Relaxed structures: P-6m2 GaSe(0001) on Pnnm Bi2O2S(110)

4 cells of GaSe(0001) on 1 of Bi2O2S(110), with [1-210] along [001]; the film is strained by +2.0% and −3.8% in the plane and +0.7% along its normal. The learned potential PET-MAD placed the film on the substrate, for up to three pairs of terminations. DFT then relaxed up to 6 Å on each side of the interface, with the rest of the substrate held and the rest of the film rigid, and the same atoms of each slab alone.

The interface (24 Bi, 32 Ga, 24 O, 12 S and 32 Se atoms), relaxed in r2SCAN+rVV10:
124
Lattice="3.8356 0 0 0 12.5341 0 0 0 67.2" pbc="T T F"
Bi 3.686 1.405 7.157
O 1.915 2.753 7.234
Bi 1.888 7.724 7.446
O 3.83 8.953 7.637
S 1.978 12.228 8.373
S 0.011 5.869 8.495
O 3.829 2.366 9.081
Bi 1.893 3.642 9.195
O 1.914 8.573 9.429
Bi 3.821 9.74 9.707
Bi 3.815 0.638 10.643
O 1.919 1.939 10.972
Bi 1.913 6.81 11.097
O 3.833 8.129 11.316
S 0 4.781 12.069
S 1.918 11.048 12.069
O 0 1.408 12.774
Bi 1.918 2.656 13.083
O 1.918 7.537 13.199
Bi 0 8.729 13.682
Bi 0 12.172 14.138
O 1.918 0.83 14.621
Bi 1.918 5.71 14.736
O 0 6.959 15.046
S 0 3.586 15.751
S 1.918 9.853 15.751
O 0 0.213 16.455
Bi 1.918 1.461 16.765
O 1.918 6.342 16.88
Bi 0 7.534 17.363
Bi 0 10.976 17.819
O 1.918 12.168 18.302
Bi 1.918 4.515 18.418
O 0 5.763 18.727
S 0 2.39 19.432
S 1.918 8.658 19.432
O 0 11.552 20.136
Bi 1.918 0.266 20.446
O 1.918 5.146 20.562
Bi 0 6.338 21.044
Bi 0 9.781 21.501
O 1.918 10.973 21.983
Bi 1.918 3.32 22.099
O 0 4.568 22.409
S 3.835 1.194 23.023
S 1.915 7.332 23.132
O 3.834 10.402 23.87
Bi 1.916 11.712 24.072
O 1.923 4.019 24.228
Bi 0.02 5.348 24.507
Bi 3.833 8.796 25.506
O 1.915 9.955 25.751
Bi 1.933 2.407 26.052
O 0.013 3.63 26.134
S 0.002 0.091 26.79
S 1.927 6.323 26.836
O 3.833 9.536 27.551
Bi 1.915 10.787 27.757
O 1.933 3.316 27.991
Bi 0.023 4.679 28.033
Se 0.244 9.284 31.032
Se 0.242 3.002 31.069
Se 2.153 6.144 31.056
Se 2.166 12.424 31.056
Ga 2.162 2.014 32.236
Ga 0.236 5.134 32.236
Ga 2.161 8.289 32.214
Ga 0.248 11.408 32.222
Ga 2.161 2.013 34.661
Ga 0.244 5.148 34.663
Ga 2.162 8.282 34.652
Ga 0.244 11.415 34.655
Se 0.244 3.018 35.828
Se 2.162 6.151 35.828
Se 0.244 9.285 35.828
Se 2.162 12.418 35.828
Se 2.166 1.991 39.122
Se 0.248 5.124 39.122
Se 2.166 8.258 39.122
Se 0.248 11.391 39.122
Ga 0.247 0.983 40.293
Ga 2.165 4.117 40.293
Ga 0.247 7.25 40.293
Ga 2.165 10.384 40.293
Ga 0.247 0.988 42.724
Ga 2.165 4.121 42.724
Ga 0.247 7.255 42.724
Ga 2.165 10.388 42.724
Se 2.165 1.995 43.893
Se 0.247 5.129 43.893
Se 2.165 8.262 43.893
Se 0.247 11.396 43.893
Se 0.247 3.017 47.19
Se 2.165 6.151 47.19
Se 0.247 9.284 47.19
Se 2.165 12.418 47.19
Ga 2.164 2.011 48.361
Ga 0.247 5.145 48.361
Ga 2.164 8.278 48.361
Ga 0.247 11.412 48.361
Ga 2.162 2.012 50.791
Ga 0.244 5.145 50.791
Ga 2.162 8.279 50.791
Ga 0.244 11.412 50.791
Se 0.244 3.018 51.962
Se 2.162 6.151 51.962
Se 0.244 9.285 51.962
Se 2.162 12.418 51.962
Se 2.166 1.991 55.256
Se 0.248 5.124 55.256
Se 2.166 8.258 55.256
Se 0.248 11.391 55.256
Ga 0.249 0.986 56.428
Ga 2.167 4.119 56.428
Ga 0.249 7.253 56.428
Ga 2.167 10.386 56.428
Ga 0.249 0.987 58.865
Ga 2.167 4.12 58.865
Ga 0.249 7.254 58.865
Ga 2.167 10.387 58.865
Se 2.168 1.992 60.039
Se 0.25 5.126 60.039
Se 2.168 8.259 60.039
Se 0.25 11.393 60.039

The strained slab of P-6m2 GaSe(0001) alone (32 Ga and 32 Se atoms), relaxed in r2SCAN+rVV10:
64
Lattice="3.8356 0 0 0 12.5341 0 0 0 43.2" pbc="T T F"
Se 0.256 3.033 7.103
Se 2.173 6.169 7.103
Se 0.256 9.3 7.103
Se 2.174 12.434 7.102
Ga 2.172 2.026 8.276
Ga 0.254 5.16 8.275
Ga 2.172 8.295 8.277
Ga 0.254 11.428 8.276
Ga 2.175 2.026 10.714
Ga 0.258 5.16 10.714
Ga 2.175 8.293 10.714
Ga 0.257 11.427 10.714
Se 0.257 3.032 11.887
Se 2.175 6.165 11.887
Se 0.257 9.299 11.887
Se 2.175 12.432 11.887
Se 2.179 2.005 15.181
Se 0.262 5.138 15.181
Se 2.179 8.272 15.181
Se 0.262 11.405 15.181
Ga 0.261 0.997 16.352
Ga 2.178 4.131 16.352
Ga 0.261 7.264 16.352
Ga 2.178 10.398 16.352
Ga 0.26 1.002 18.782
Ga 2.178 4.135 18.782
Ga 0.26 7.269 18.782
Ga 2.178 10.402 18.782
Se 2.178 2.009 19.952
Se 0.26 5.143 19.952
Se 2.178 8.276 19.952
Se 0.26 11.41 19.952
Se 0.26 3.031 23.249
Se 2.178 6.165 23.249
Se 0.26 9.298 23.249
Se 2.178 12.432 23.249
Ga 2.177 2.025 24.42
Ga 0.26 5.159 24.42
Ga 2.177 8.292 24.42
Ga 0.26 11.426 24.42
Ga 2.175 2.026 26.85
Ga 0.258 5.159 26.85
Ga 2.175 8.293 26.85
Ga 0.258 11.426 26.85
Se 0.257 3.032 28.021
Se 2.175 6.165 28.021
Se 0.257 9.299 28.021
Se 2.175 12.432 28.021
Se 2.179 2.005 31.315
Se 0.262 5.138 31.315
Se 2.179 8.272 31.315
Se 0.262 11.405 31.315
Ga 0.262 0.999 32.487
Ga 2.18 4.133 32.487
Ga 0.262 7.266 32.487
Ga 2.18 10.4 32.487
Ga 0.263 1 34.924
Ga 2.18 4.134 34.924
Ga 0.263 7.268 34.924
Ga 2.18 10.401 34.924
Se 2.181 2.006 36.098
Se 0.263 5.139 36.098
Se 2.181 8.273 36.098
Se 0.263 11.406 36.098

The interface (24 Bi, 32 Ga, 24 O, 12 S and 32 Se atoms), relaxed in r2SCAN+rVV10:
124
Lattice="3.8356 0 0 0 12.5341 0 0 0 67.2" pbc="T T F"
Bi 3.686 1.405 7.155
O 1.915 2.753 7.233
Bi 1.888 7.724 7.444
O 3.83 8.953 7.636
S 1.978 12.228 8.372
S 0.011 5.869 8.494
O 3.829 2.366 9.08
Bi 1.893 3.642 9.193
O 1.914 8.573 9.428
Bi 3.821 9.74 9.706
Bi 3.815 0.638 10.642
O 1.919 1.939 10.971
Bi 1.913 6.81 11.096
O 3.833 8.129 11.314
S 0 4.781 12.068
S 1.918 11.048 12.068
O 0 1.408 12.773
Bi 1.918 2.656 13.082
O 1.918 7.537 13.198
Bi 0 8.729 13.68
Bi 0 12.172 14.137
O 1.918 0.83 14.62
Bi 1.918 5.71 14.735
O 0 6.959 15.045
S 0 3.586 15.749
S 1.918 9.853 15.749
O 0 0.213 16.454
Bi 1.918 1.461 16.764
O 1.918 6.342 16.879
Bi 0 7.534 17.362
Bi 0 10.976 17.818
O 1.918 12.168 18.301
Bi 1.918 4.515 18.416
O 0 5.763 18.726
S 0 2.39 19.431
S 1.918 8.658 19.431
O 0 11.552 20.135
Bi 1.918 0.266 20.445
O 1.918 5.146 20.56
Bi 0 6.338 21.043
Bi 0 9.781 21.5
O 1.918 10.973 21.982
Bi 1.918 3.32 22.098
O 0 4.568 22.407
S 0 1.194 23.021
S 1.919 7.331 23.129
O 0 10.406 23.868
Bi 1.917 11.714 24.071
O 1.921 4.02 24.226
Bi 0.004 5.351 24.505
Bi 0 8.799 25.506
O 1.918 9.959 25.751
Bi 1.927 2.415 26.056
O 0.008 3.636 26.137
S 0.003 0.094 26.795
S 1.925 6.334 26.832
O 0 9.54 27.55
Bi 1.919 10.79 27.758
O 1.928 3.33 27.992
Bi 0.013 4.693 28.032
Se 0.152 9.33 31.031
Se 0.151 3.046 31.071
Se 2.065 6.189 31.051
Se 2.072 12.47 31.053
Ga 2.07 2.057 32.235
Ga 0.147 5.181 32.234
Ga 2.069 8.333 32.212
Ga 0.154 11.453 32.219
Ga 2.07 2.056 34.661
Ga 0.152 5.191 34.661
Ga 2.07 8.325 34.65
Ga 0.152 11.459 34.652
Se 0.152 3.061 35.826
Se 2.07 6.194 35.826
Se 0.152 9.328 35.826
Se 2.07 12.461 35.826
Se 0.153 0.949 39.123
Se 2.07 4.083 39.123
Se 0.153 7.216 39.123
Se 2.07 10.35 39.123
Ga 0.152 3.077 40.294
Ga 2.07 6.21 40.294
Ga 0.152 9.344 40.294
Ga 2.07 12.477 40.294
Ga 0.15 3.077 42.724
Ga 2.067 6.211 42.724
Ga 0.15 9.345 42.724
Ga 2.067 12.478 42.724
Se 0.149 0.95 43.895
Se 2.067 4.083 43.895
Se 0.149 7.217 43.895
Se 2.067 10.35 43.895
Se 0.154 3.056 47.189
Se 2.072 6.19 47.189
Se 0.154 9.323 47.189
Se 2.072 12.457 47.189
Ga 2.071 2.049 48.36
Ga 0.153 5.182 48.36
Ga 2.071 8.316 48.36
Ga 0.153 11.449 48.36
Ga 2.07 2.053 50.791
Ga 0.152 5.187 50.791
Ga 2.07 8.32 50.791
Ga 0.152 11.454 50.791
Se 0.152 3.061 51.96
Se 2.07 6.194 51.96
Se 0.152 9.328 51.96
Se 2.07 12.461 51.96
Se 0.153 0.949 55.257
Se 2.07 4.083 55.257
Se 0.153 7.216 55.257
Se 2.07 10.35 55.257
Ga 0.153 3.078 56.428
Ga 2.071 6.212 56.428
Ga 0.153 9.345 56.428
Ga 2.071 12.479 56.428
Ga 0.153 3.077 58.865
Ga 2.071 6.211 58.865
Ga 0.153 9.344 58.865
Ga 2.071 12.478 58.865
Se 0.154 0.949 60.039
Se 2.072 4.083 60.039
Se 0.154 7.216 60.039
Se 2.072 10.35 60.039

The strained slab of P-6m2 GaSe(0001) alone (32 Ga and 32 Se atoms), relaxed in r2SCAN+rVV10:
64
Lattice="3.8356 0 0 0 12.5341 0 0 0 43.2" pbc="T T F"
Se 0.159 3.084 7.101
Se 2.076 6.218 7.101
Se 0.158 9.352 7.102
Se 2.077 12.485 7.102
Ga 2.075 2.078 8.276
Ga 0.157 5.212 8.275
Ga 2.074 8.345 8.275
Ga 0.157 11.479 8.275
Ga 2.077 2.075 10.713
Ga 0.159 5.208 10.713
Ga 2.077 8.342 10.713
Ga 0.16 11.475 10.712
Se 0.159 3.081 11.886
Se 2.077 6.214 11.886
Se 0.159 9.348 11.886
Se 2.077 12.481 11.886
Se 0.16 0.969 15.182
Se 2.077 4.103 15.182
Se 0.16 7.236 15.182
Se 2.077 10.37 15.182
Ga 0.159 3.097 16.353
Ga 2.077 6.23 16.353
Ga 0.159 9.364 16.353
Ga 2.077 12.497 16.353
Ga 0.157 3.097 18.784
Ga 2.074 6.231 18.784
Ga 0.157 9.364 18.784
Ga 2.074 12.498 18.784
Se 0.156 0.97 19.955
Se 2.074 4.103 19.955
Se 0.156 7.237 19.955
Se 2.074 10.37 19.955
Se 0.161 3.076 23.249
Se 2.078 6.21 23.249
Se 0.161 9.343 23.249
Se 2.078 12.477 23.249
Ga 2.078 2.069 24.42
Ga 0.16 5.202 24.42
Ga 2.078 8.336 24.42
Ga 0.16 11.469 24.42
Ga 2.077 2.073 26.851
Ga 0.159 5.207 26.851
Ga 2.077 8.34 26.851
Ga 0.159 11.474 26.851
Se 0.159 3.081 28.02
Se 2.077 6.214 28.02
Se 0.159 9.348 28.02
Se 2.077 12.481 28.02
Se 0.16 0.969 31.317
Se 2.077 4.103 31.317
Se 0.16 7.236 31.317
Se 2.077 10.37 31.317
Ga 0.16 3.098 32.488
Ga 2.078 6.232 32.488
Ga 0.16 9.365 32.488
Ga 2.078 12.499 32.488
Ga 0.16 3.097 34.925
Ga 2.078 6.231 34.925
Ga 0.16 9.364 34.925
Ga 2.078 12.498 34.925
Se 0.161 0.969 36.099
Se 2.079 4.103 36.099
Se 0.161 7.236 36.099
Se 2.079 10.37 36.099
